Relaxed structures from a DFT study of Mg on In's site at the inversion domain boundary of the type IDB* on (10-10) in InN (P63mc)

They can include metastable forms and reference structures, such as a clean host or a free molecule. Learned potentials proposed many of the starting structures, and made any amorphous part.

A guest at one site (In143MgN144, charge -1), relaxed in r2SCAN:
288
Lattice="10.6427 0 0 0 11.4441 0 0 0 36.9844" pbc="T T T"
In 0 0.001 0.978
In 3.548 0.001 0.978
In 7.095 0 0.978
N 7.095 3.549 0.972
N 0 3.55 0.969
N 3.547 3.55 0.969
In 0 5.721 0.981
In 3.547 5.721 0.981
In 7.095 5.72 0.983
N 0 9.273 0.968
N 3.548 9.273 0.968
N 7.095 9.273 0.969
N 1.774 0.689 1.99
N 5.322 0.69 1.991
N 8.868 0.69 1.991
In 1.774 2.861 2.009
In 5.319 2.861 2.01
In 8.871 2.861 2.01
N 1.774 6.414 1.994
N 5.321 6.411 1.997
N 8.869 6.411 1.997
In 1.774 8.584 2.003
In 5.321 8.582 2.002
In 8.869 8.582 2.002
N 1.774 3.554 4.04
N 5.316 3.55 4.048
N 8.874 3.55 4.048
N 1.774 9.277 4.042
N 5.321 9.276 4.041
N 8.87 9.276 4.041
In 1.774 0.008 4.055
In 5.319 0.006 4.054
In 8.872 0.006 4.054
In 1.774 5.723 4.057
In 5.317 5.72 4.059
In 8.874 5.72 4.059
N 3.549 0.696 5.057
N 7.095 0.694 5.062
N 10.641 0.696 5.057
In 0.011 2.869 5.105
In 3.537 2.869 5.105
In 7.095 2.864 5.073
N 0.001 6.413 5.074
N 3.546 6.413 5.074
N 7.095 6.413 5.067
In 0.001 8.579 5.07
In 3.547 8.579 5.07
In 7.095 8.58 5.062
In 0.019 0.034 7.133
In 3.528 0.034 7.133
In 7.095 0.012 7.126
N 0.05 3.535 7.138
N 3.498 3.535 7.138
N 7.095 3.559 7.12
In 0.016 5.679 7.137
In 3.532 5.679 7.137
In 7.095 5.722 7.132
N 3.55 9.303 7.102
N 7.095 9.288 7.105
N 10.641 9.303 7.102
N 1.774 0.719 8.09
N 5.324 0.683 8.109
N 8.867 0.683 8.109
Mg 1.774 2.855 8.106
In 5.288 2.897 8.096
In 8.903 2.897 8.096
N 1.774 6.434 8.102
N 5.314 6.407 8.106
N 8.876 6.407 8.106
In 1.774 8.628 8.1
In 5.315 8.612 8.097
In 8.876 8.612 8.097
In 1.774 0.735 10.223
N 1.774 2.918 10.212
In 5.32 0.678 10.264
In 8.871 0.678 10.264
N 5.322 2.882 10.268
N 8.869 2.882 10.268
In 1.774 6.381 10.254
In 5.318 6.392 10.264
In 8.873 6.392 10.264
N 1.774 8.591 10.266
N 5.319 8.602 10.264
N 8.872 8.602 10.264
In 0.026 3.548 11.224
In 3.522 3.548 11.224
In 7.095 3.556 11.242
In 0.008 9.291 11.239
In 3.54 9.291 11.239
In 7.095 9.278 11.243
N 0.012 0.009 11.259
N 3.536 0.009 11.259
N -0.001 5.72 11.271
N 3.548 5.721 11.271
N 7.095 5.723 11.27
N 7.095 11.442 11.27
In 0.004 0.71 13.299
In 3.544 0.71 13.299
In 7.095 0.707 13.309
N -0.001 2.876 13.309
N 3.549 2.876 13.309
N 7.095 2.874 13.313
In 0.001 6.428 13.305
In 3.547 6.428 13.305
In 7.095 6.427 13.31
N 0 8.598 13.307
N 3.547 8.598 13.307
N 7.095 8.595 13.31
N 1.774 0.013 14.334
N 5.319 0.013 14.332
N 8.872 0.013 14.332
In 1.774 3.562 14.318
In 5.319 3.563 14.319
In 8.872 3.563 14.319
N 1.774 5.735 14.335
N 5.321 5.735 14.336
N 8.87 5.735 14.336
In 1.774 9.286 14.321
In 5.32 9.286 14.321
In 8.871 9.286 14.321
In 1.774 0.706 16.373
In 5.32 0.705 16.373
In 8.87 0.705 16.373
N 1.774 2.876 16.382
N 5.322 2.876 16.382
N 8.869 2.876 16.382
In 1.774 6.426 16.375
In 5.321 6.427 16.376
In 8.869 6.427 16.376
N 1.774 8.597 16.382
N 5.321 8.598 16.381
N 8.869 8.598 16.381
N 0 0.014 17.407
N 3.547 0.014 17.407
N 7.095 0.015 17.405
In 0 3.565 17.398
In 3.548 3.565 17.398
In 7.095 3.565 17.397
N 0 5.736 17.408
N 3.548 5.736 17.408
N 7.095 5.736 17.408
In 0 9.287 17.398
In 3.547 9.287 17.398
In 7.095 9.288 17.397
In 0 0.703 19.449
In 3.548 0.703 19.449
In 7.095 0.703 19.448
N 0 2.875 19.455
N 3.548 2.875 19.455
N 7.095 2.875 19.454
In 0 6.425 19.45
In 3.548 6.425 19.45
In 7.095 6.425 19.45
N 0 8.597 19.454
N 3.548 8.597 19.454
N 7.095 8.597 19.454
N 1.774 0.013 20.48
N 5.322 0.013 20.48
N 8.869 0.013 20.48
In 1.774 3.564 20.473
In 5.322 3.564 20.473
In 8.869 3.564 20.473
N 1.774 5.735 20.481
N 5.322 5.735 20.481
N 8.869 5.735 20.481
In 1.774 9.286 20.473
In 5.322 9.287 20.473
In 8.869 9.287 20.473
In 1.774 0.699 22.527
In 5.322 0.699 22.527
In 8.869 0.699 22.527
N 1.774 2.871 22.527
N 5.321 2.871 22.527
N 8.869 2.871 22.527
In 1.774 6.421 22.528
In 5.322 6.421 22.528
In 8.869 6.421 22.528
N 1.774 8.593 22.527
N 5.322 8.593 22.527
N 8.869 8.593 22.527
In 0 3.564 23.542
In 3.548 3.564 23.542
In 7.095 3.564 23.542
In 0 9.286 23.542
In 3.548 9.286 23.542
In 7.095 9.286 23.542
N 0 0.01 23.553
N 3.548 0.01 23.553
N 7.095 0.01 23.553
N 0 5.732 23.554
N 3.548 5.732 23.554
N 7.095 5.732 23.554
In 0 0.692 25.61
In 3.548 0.692 25.61
In 7.095 0.692 25.61
N 0 2.858 25.594
N 3.548 2.858 25.594
N 7.095 2.858 25.594
In 0 6.414 25.611
In 3.548 6.414 25.611
In 7.095 6.414 25.611
N 0 8.58 25.593
N 3.548 8.58 25.593
N 7.095 8.58 25.593
N 1.774 0.017 26.603
N 5.322 0.017 26.603
N 8.869 0.017 26.603
In 1.774 3.531 26.596
In 5.321 3.531 26.596
In 8.869 3.531 26.596
N 1.774 5.739 26.604
N 5.322 5.739 26.604
N 8.869 5.739 26.604
In 1.774 9.253 26.596
In 5.322 9.253 26.596
In 8.869 9.253 26.596
In 1.774 0.029 28.766
In 5.321 0.029 28.766
In 8.869 0.029 28.766
N 1.774 3.543 28.757
N 5.321 3.543 28.757
N 8.869 3.543 28.757
In 1.774 5.751 28.767
In 5.321 5.751 28.767
In 8.869 5.751 28.767
N 1.774 9.266 28.757
N 5.321 9.266 28.757
N 8.869 9.266 28.757
N 0 0.703 29.766
N 3.548 0.703 29.766
N 7.095 0.703 29.766
In 0 2.868 29.752
In 3.548 2.868 29.752
In 7.095 2.868 29.752
N 0 6.425 29.767
N 3.548 6.425 29.767
N 7.095 6.425 29.767
In 0 8.59 29.752
In 3.548 8.59 29.752
In 7.095 8.59 29.752
N 0 3.551 31.807
N 3.548 3.551 31.807
N 7.095 3.551 31.807
In 0 5.719 31.821
In 3.548 5.719 31.821
In 7.095 5.719 31.82
N 0 9.273 31.807
N 3.548 9.273 31.807
N 7.095 9.273 31.806
In 0 11.441 31.819
In 3.548 11.441 31.819
In 7.095 11.441 31.819
N 1.774 0.691 32.832
N 5.322 0.691 32.832
N 8.869 0.691 32.832
In 1.774 2.863 32.835
In 5.322 2.863 32.836
In 8.869 2.863 32.836
N 1.774 6.413 32.834
N 5.322 6.413 32.834
N 8.869 6.413 32.834
In 1.774 8.585 32.835
In 5.322 8.585 32.835
In 8.869 8.585 32.835
In 1.774 -0.001 34.889
In 5.322 -0.001 34.888
In 8.869 -0.001 34.888
N 1.774 3.55 34.88
N 5.322 3.55 34.881
N 8.869 3.55 34.881
In 1.774 5.721 34.89
In 5.322 5.721 34.891
In 8.869 5.721 34.891
N 1.774 9.272 34.879
N 5.322 9.272 34.88
N 8.869 9.272 34.88
N 0 0.689 35.904
N 3.548 0.689 35.904
N 7.095 0.689 35.904
In 0 2.861 35.914
In 3.548 2.861 35.914
In 7.095 2.861 35.916
N 0 6.411 35.907
N 3.548 6.411 35.907
N 7.095 6.411 35.908
In 0 8.582 35.912
In 3.548 8.582 35.912
In 7.095 8.582 35.912

A guest at one site (In143MgN144, charge -1), relaxed in r2SCAN:
288
Lattice="10.6427 0 0 0 11.4441 0 0 0 36.9844" pbc="T T T"
In 0 0.011 0.987
In 3.544 0.008 0.986
In 7.099 0.008 0.986
N 0 3.559 0.969
N 3.546 3.559 0.969
N 7.096 3.559 0.969
In 0 5.73 0.98
In 3.546 5.73 0.98
In 7.097 5.73 0.98
N 0 9.283 0.968
N 3.547 9.28 0.968
N 7.096 9.28 0.968
N 1.774 0.697 2.001
N 5.321 0.698 1.994
N 8.868 0.697 2.001
In 1.772 2.866 2.006
In 5.321 2.868 2
In 8.87 2.866 2.006
N 1.774 6.423 1.992
N 5.321 6.422 1.992
N 8.869 6.423 1.992
In 1.772 8.595 2.007
In 5.321 8.593 2.001
In 8.871 8.595 2.007
N 1.769 3.567 4.043
N 5.321 3.566 4.039
N 8.873 3.567 4.043
N 1.775 9.288 4.04
N 5.321 9.283 4.041
N 8.868 9.288 4.04
In 1.747 0.02 4.079
In 5.321 0.012 4.058
In 8.895 0.02 4.079
In 1.767 5.736 4.054
In 5.321 5.736 4.052
In 8.876 5.736 4.054
N 0 0.683 5.114
N 3.549 0.702 5.062
N 7.094 0.702 5.062
In 0 2.829 5.07
In 3.545 2.867 5.059
In 7.098 2.867 5.059
N 0 6.442 5.062
N 3.547 6.425 5.063
N 7.096 6.425 5.063
In 0 8.621 5.093
In 3.544 8.596 5.066
In 7.099 8.596 5.066
Mg 0 0.005 7.119
In 3.516 0.022 7.132
In 7.127 0.022 7.132
N 0 3.591 7.099
N 3.542 3.572 7.106
N 7.101 3.572 7.106
In 0 5.745 7.12
In 3.539 5.735 7.125
In 7.104 5.735 7.125
N 3.549 9.295 7.11
N 7.094 9.295 7.11
N 0 9.355 7.103
N 1.727 0.658 8.085
N 5.321 0.682 8.098
N 8.916 0.658 8.085
In 1.758 2.842 8.078
In 8.885 2.842 8.078
In 5.321 2.887 8.092
N 1.773 6.436 8.102
N 5.321 6.409 8.106
N 8.87 6.436 8.102
In 5.321 8.62 8.1
In 1.744 8.659 8.092
In 8.899 8.658 8.092
In 1.767 0.647 10.223
In 8.875 0.647 10.223
In 5.321 0.665 10.254
N 1.771 2.867 10.256
N 5.321 2.875 10.261
N 8.872 2.867 10.256
In 1.773 6.398 10.252
In 5.321 6.386 10.261
In 8.87 6.398 10.252
N 1.773 8.601 10.266
N 5.321 8.592 10.268
N 8.87 8.601 10.266
In 0 3.546 11.233
In 3.539 3.544 11.234
In 7.104 3.544 11.234
In 0 9.278 11.25
In 3.547 9.275 11.246
In 7.096 9.275 11.245
N 0 5.716 11.263
N 3.544 5.713 11.265
N 7.098 5.713 11.265
N 0 11.438 11.271
N 3.545 11.438 11.264
N 7.098 11.438 11.264
In 0 0.702 13.301
In 3.545 0.699 13.301
In 7.098 0.699 13.301
N 0 2.87 13.308
N 3.547 2.867 13.307
N 7.096 2.867 13.307
In 0 6.418 13.304
In 3.547 6.419 13.305
In 7.096 6.419 13.305
N 0 8.585 13.316
N 3.547 8.587 13.313
N 7.095 8.587 13.312
N 1.773 0.006 14.334
N 5.321 0.007 14.331
N 8.87 0.006 14.334
In 1.774 3.555 14.32
In 5.321 3.554 14.318
In 8.869 3.555 14.32
N 1.774 5.727 14.334
N 5.321 5.726 14.333
N 8.869 5.727 14.334
In 1.774 9.279 14.324
In 5.321 9.279 14.323
In 8.869 9.279 14.324
In 1.774 0.698 16.374
In 5.321 0.698 16.373
In 8.869 0.698 16.374
N 1.774 2.869 16.381
N 5.321 2.869 16.38
N 8.869 2.869 16.381
In 1.774 6.42 16.375
In 5.321 6.42 16.374
In 8.869 6.42 16.375
N 1.774 8.591 16.384
N 5.321 8.591 16.382
N 8.869 8.591 16.384
N 0 0.008 17.407
N 3.548 0.008 17.407
N 7.095 0.008 17.407
In 0 3.558 17.398
In 3.548 3.559 17.398
In 7.095 3.559 17.398
N 0 5.73 17.407
N 3.548 5.73 17.407
N 7.095 5.73 17.407
In 0 9.281 17.4
In 3.548 9.281 17.4
In 7.095 9.281 17.4
In 3.548 6.42 19.45
In 7.095 6.42 19.45
In 0 0.698 19.45
In 3.548 0.698 19.45
In 7.095 0.698 19.45
N 0 2.869 19.454
N 3.548 2.869 19.454
N 7.095 2.869 19.454
In 0 6.42 19.45
N 0 8.591 19.455
N 3.548 8.591 19.455
N 7.095 8.591 19.455
N 1.774 0.009 20.48
N 5.321 0.009 20.481
N 8.869 0.009 20.48
In 1.774 3.559 20.473
In 5.321 3.559 20.474
In 8.869 3.559 20.474
N 1.774 5.73 20.48
N 5.321 5.731 20.48
N 8.869 5.731 20.48
In 1.774 9.282 20.474
In 5.321 9.282 20.474
In 8.869 9.282 20.474
In 1.774 0.696 22.528
In 5.321 0.696 22.528
In 8.869 0.696 22.528
N 1.774 2.868 22.527
N 5.321 2.868 22.527
N 8.869 2.868 22.527
In 1.774 6.418 22.528
In 5.321 6.418 22.528
In 8.869 6.418 22.528
N 1.774 8.59 22.528
N 5.321 8.59 22.528
N 8.869 8.59 22.528
In 0 3.561 23.543
In 3.548 3.561 23.543
In 7.095 3.561 23.543
In 0 9.283 23.544
In 3.548 9.283 23.544
In 7.095 9.283 23.544
N 0 0.007 23.554
N 3.548 0.007 23.554
N 7.095 0.007 23.554
N 0 5.729 23.553
N 3.548 5.729 23.554
N 7.095 5.729 23.554
In 0 0.69 25.611
In 3.548 0.69 25.611
In 7.095 0.69 25.611
N 0 2.856 25.594
N 3.548 2.856 25.594
N 7.095 2.856 25.594
In 0 6.412 25.611
In 3.548 6.412 25.611
In 7.095 6.412 25.611
N 0 8.578 25.594
N 3.548 8.578 25.595
N 7.095 8.578 25.595
N 1.774 0.015 26.604
N 5.321 0.015 26.604
N 8.869 0.015 26.604
In 1.774 3.529 26.597
In 5.321 3.529 26.597
In 8.869 3.529 26.597
N 1.774 5.737 26.604
N 5.321 5.737 26.604
N 8.869 5.737 26.604
In 1.774 9.252 26.598
In 5.321 9.252 26.598
In 8.869 9.251 26.598
In 1.774 0.029 28.768
In 5.321 0.029 28.768
In 8.869 0.029 28.768
N 1.774 3.544 28.758
N 5.321 3.544 28.758
N 8.869 3.544 28.758
In 1.774 5.751 28.767
In 5.321 5.751 28.767
In 8.869 5.751 28.767
N 1.774 9.266 28.758
N 5.321 9.266 28.758
N 8.869 9.266 28.758
N 0 0.703 29.767
N 3.548 0.703 29.767
N 7.095 0.703 29.767
In 0 2.869 29.754
In 3.548 2.869 29.754
In 7.095 2.869 29.754
N 0 6.426 29.766
N 3.548 6.426 29.766
N 7.095 6.426 29.766
In 0 8.591 29.754
In 3.548 8.591 29.754
In 7.095 8.591 29.754
In 0 0 31.822
In 3.548 0 31.822
In 7.095 0 31.822
N 0 3.554 31.807
N 3.548 3.554 31.807
N 7.095 3.554 31.807
In 0 5.722 31.821
In 3.548 5.722 31.821
In 7.095 5.722 31.821
N 0 9.276 31.807
N 3.548 9.276 31.807
N 7.095 9.276 31.807
N 1.774 0.695 32.834
N 5.321 0.694 32.835
N 8.869 0.695 32.834
In 1.774 2.866 32.837
In 5.321 2.866 32.837
In 8.869 2.866 32.837
N 1.774 6.417 32.833
N 5.321 6.417 32.833
N 8.869 6.417 32.833
In 1.774 8.589 32.837
In 5.321 8.589 32.837
In 8.869 8.589 32.836
In 1.774 0.005 34.893
In 5.321 0.005 34.893
In 8.869 0.005 34.893
N 1.774 3.556 34.88
N 5.321 3.555 34.881
N 8.869 3.556 34.88
In 1.774 5.727 34.89
In 5.321 5.726 34.891
In 8.869 5.727 34.89
N 1.774 9.278 34.88
N 5.321 9.278 34.88
N 8.869 9.278 34.88
N 0 0.695 35.908
N 3.547 0.695 35.908
N 7.095 0.695 35.908
In 0 2.866 35.915
In 3.547 2.866 35.914
In 7.096 2.866 35.914
N 0 6.419 35.905
N 3.548 6.418 35.905
N 7.095 6.418 35.905
In 0 8.59 35.915
In 3.547 8.59 35.914
In 7.096 8.59 35.914

A guest at one site (In143MgN144, charge -1), relaxed in r2SCAN:
288
Lattice="10.6427 0 0 0 11.4441 0 0 0 36.9844" pbc="T T T"
In 0 0.018 0.98
In 3.543 0.016 0.982
In 7.099 0.016 0.982
N -0.001 3.566 0.968
N 3.542 3.561 0.974
N 7.1 3.561 0.974
In 0 5.734 0.982
In 3.542 5.73 0.984
In 7.099 5.73 0.984
N -0.001 9.289 0.969
N 3.547 9.287 0.969
N 7.095 9.287 0.969
N 1.774 0.707 1.988
N 5.321 0.706 1.99
N 8.868 0.707 1.988
In 1.762 2.884 2.037
In 5.321 2.879 2.005
In 8.879 2.884 2.037
N 1.772 6.429 1.998
N 5.321 6.425 1.993
N 8.87 6.429 1.998
In 1.772 8.598 2.005
In 5.321 8.595 1.997
In 8.87 8.598 2.005
In 5.321 0.021 4.047
N 1.773 9.307 4.039
N 5.321 9.289 4.04
N 8.868 9.307 4.04
In 1.744 0.049 4.06
In 8.898 0.049 4.06
N 1.73 3.546 4.068
N 8.912 3.546 4.068
N 5.321 3.561 4.051
In 1.76 5.695 4.053
In 5.321 5.73 4.05
In 8.882 5.695 4.053
In 3.515 2.88 5.045
In 7.127 2.88 5.045
In 3.54 8.592 5.048
In 7.102 8.592 5.048
N 3.549 0.705 5.06
N 7.093 0.705 5.06
N -0.001 0.766 5.059
Mg -0.001 2.872 5.056
N -0.001 6.443 5.061
N 3.542 6.426 5.058
N 7.1 6.426 5.058
In 0 8.6 5.052
In 0 0.044 7.074
In 3.544 0.018 7.109
In 7.097 0.018 7.109
N -0.001 3.551 7.055
N 3.547 3.57 7.109
N 7.095 3.57 7.109
In 0 5.695 7.097
In 3.543 5.732 7.111
In 7.098 5.732 7.111
N 0 9.311 7.102
N 3.547 9.295 7.103
N 7.095 9.295 7.103
N 1.773 0.683 8.107
N 5.321 0.682 8.108
N 8.869 0.683 8.107
In 1.746 2.895 8.069
In 5.321 2.891 8.089
In 8.896 2.895 8.069
N 1.767 6.415 8.1
N 5.321 6.411 8.105
N 8.874 6.415 8.099
In 1.766 8.619 8.089
In 5.321 8.616 8.092
In 8.876 8.619 8.089
In 1.773 0.671 10.253
In 5.321 0.667 10.26
In 8.869 0.671 10.253
N 1.773 2.875 10.254
N 5.321 2.872 10.263
N 8.869 2.875 10.254
In 1.772 6.386 10.251
In 5.321 6.388 10.258
In 8.87 6.386 10.251
N 1.773 8.594 10.262
N 5.321 8.596 10.263
N 8.869 8.594 10.262
In 0 3.547 11.237
In 3.544 3.548 11.238
In 7.098 3.548 11.238
In 0 9.274 11.243
In 3.545 9.272 11.243
In 7.096 9.272 11.243
N 0 5.715 11.267
N 3.546 5.715 11.266
N 7.096 5.715 11.266
N 0 11.438 11.268
N 3.546 11.437 11.269
N 7.096 11.437 11.269
In 0 0.699 13.307
In 3.546 0.699 13.308
In 7.095 0.699 13.308
N 0 2.867 13.309
N 3.547 2.867 13.309
N 7.095 2.867 13.309
In 0 6.42 13.306
In 3.546 6.419 13.307
In 7.095 6.419 13.307
N 0 8.588 13.31
N 3.547 8.587 13.31
N 7.095 8.587 13.31
N 1.773 0.004 14.335
N 5.321 0.005 14.335
N 8.869 0.004 14.335
In 1.773 3.555 14.323
In 5.321 3.555 14.322
In 8.869 3.555 14.323
N 1.773 5.727 14.334
N 5.321 5.727 14.334
N 8.869 5.727 14.334
In 1.773 9.277 14.324
In 5.321 9.277 14.324
In 8.869 9.277 14.324
In 1.773 0.697 16.378
In 5.321 0.697 16.377
In 8.869 0.697 16.378
N 1.773 2.868 16.382
N 5.321 2.868 16.381
N 8.869 2.868 16.382
In 1.773 6.419 16.377
In 5.321 6.419 16.377
In 8.869 6.419 16.377
N 1.773 8.59 16.383
N 5.321 8.59 16.382
N 8.869 8.59 16.383
N 0 0.007 17.408
N 3.547 0.007 17.408
N 7.095 0.007 17.408
In 0 3.557 17.401
In 3.547 3.557 17.4
In 7.095 3.557 17.4
N 0 5.729 17.408
N 3.547 5.729 17.407
N 7.095 5.729 17.407
In 0 9.279 17.401
In 3.547 9.279 17.401
In 7.095 9.279 17.401
In 0 0.696 19.453
In 3.547 0.696 19.453
In 7.095 0.696 19.453
N 0 2.868 19.455
N 3.547 2.868 19.455
N 7.095 2.868 19.455
In 0 6.418 19.453
In 3.547 6.418 19.453
In 7.095 6.418 19.453
N 0 8.59 19.455
N 3.547 8.59 19.455
N 7.095 8.59 19.455
N 1.773 0.006 20.481
N 5.321 0.006 20.481
N 8.868 0.006 20.481
In 1.773 3.558 20.476
In 5.321 3.558 20.476
In 8.868 3.558 20.476
N 1.773 5.729 20.481
N 5.321 5.729 20.481
N 8.868 5.729 20.481
In 1.773 9.28 20.476
In 5.321 9.28 20.476
In 8.868 9.28 20.476
In 1.773 0.693 22.53
In 5.321 0.693 22.53
In 8.869 0.693 22.53
N 1.773 2.865 22.528
N 5.321 2.865 22.527
N 8.869 2.865 22.528
In 1.773 6.415 22.53
In 5.321 6.415 22.53
In 8.869 6.415 22.53
N 1.773 8.587 22.528
N 5.321 8.587 22.528
N 8.869 8.587 22.528
In 0 3.559 23.546
In 3.547 3.559 23.546
In 7.095 3.559 23.546
In 0 9.281 23.546
In 3.547 9.281 23.546
In 7.095 9.281 23.546
N 0 0.005 23.554
N 3.547 0.005 23.554
N 7.095 0.005 23.554
N 0 5.727 23.554
N 3.547 5.727 23.554
N 7.095 5.727 23.554
In 0 0.687 25.613
In 3.547 0.687 25.613
In 7.095 0.687 25.613
N 0 2.853 25.595
N 3.547 2.853 25.595
N 7.095 2.853 25.595
In 0 6.409 25.613
In 3.547 6.409 25.613
In 7.095 6.409 25.613
N 0 8.575 25.595
N 3.547 8.575 25.594
N 7.095 8.575 25.594
N 1.773 0.012 26.603
N 5.321 0.012 26.603
N 8.868 0.012 26.603
In 1.773 3.526 26.6
In 5.321 3.526 26.6
In 8.868 3.526 26.6
N 1.773 5.734 26.604
N 5.321 5.734 26.604
N 8.868 5.734 26.604
In 1.773 9.248 26.6
In 5.321 9.248 26.6
In 8.868 9.248 26.6
In 1.773 0.027 28.769
In 5.321 0.027 28.769
In 8.868 0.027 28.769
N 1.774 3.541 28.758
N 5.321 3.541 28.758
N 8.868 3.541 28.758
In 1.773 5.749 28.77
In 5.321 5.749 28.769
In 8.868 5.749 28.77
N 1.773 9.264 28.758
N 5.321 9.264 28.758
N 8.868 9.264 28.758
N 0 0.702 29.765
N 3.547 0.702 29.765
N 7.095 0.702 29.765
In 0 2.868 29.756
In 3.547 2.868 29.757
In 7.094 2.868 29.757
N 0 6.424 29.766
N 3.547 6.424 29.767
N 7.095 6.424 29.767
In 0 8.59 29.756
In 3.547 8.59 29.756
In 7.095 8.59 29.756
In 0 0.001 31.823
In 3.547 0 31.823
In 7.094 0 31.823
N 0 3.554 31.807
N 3.548 3.554 31.808
N 7.094 3.554 31.808
In 0 5.722 31.824
In 3.547 5.722 31.824
In 7.094 5.722 31.824
N 0 9.276 31.807
N 3.547 9.276 31.807
N 7.094 9.276 31.807
N 1.774 0.696 32.831
N 5.321 0.696 32.832
N 8.868 0.696 32.831
In 1.773 2.868 32.84
In 5.321 2.868 32.842
In 8.868 2.868 32.84
N 1.773 6.418 32.833
N 5.321 6.417 32.835
N 8.868 6.418 32.833
In 1.773 8.59 32.838
In 5.321 8.589 32.839
In 8.868 8.59 32.838
In 1.774 0.008 34.891
In 5.321 0.008 34.892
In 8.868 0.008 34.891
N 1.773 3.558 34.88
N 5.321 3.557 34.884
N 8.869 3.558 34.88
In 1.773 5.729 34.893
In 5.321 5.727 34.895
In 8.869 5.729 34.893
N 1.773 9.281 34.88
N 5.321 9.28 34.881
N 8.868 9.281 34.88
N 0 0.7 35.902
N 3.547 0.699 35.904
N 7.094 0.699 35.904
In 0 2.871 35.921
In 3.545 2.871 35.921
In 7.097 2.871 35.921
N 0 6.423 35.905
N 3.547 6.421 35.908
N 7.095 6.421 35.908
In 0 8.594 35.916
In 3.547 8.592 35.915
In 7.095 8.592 35.915
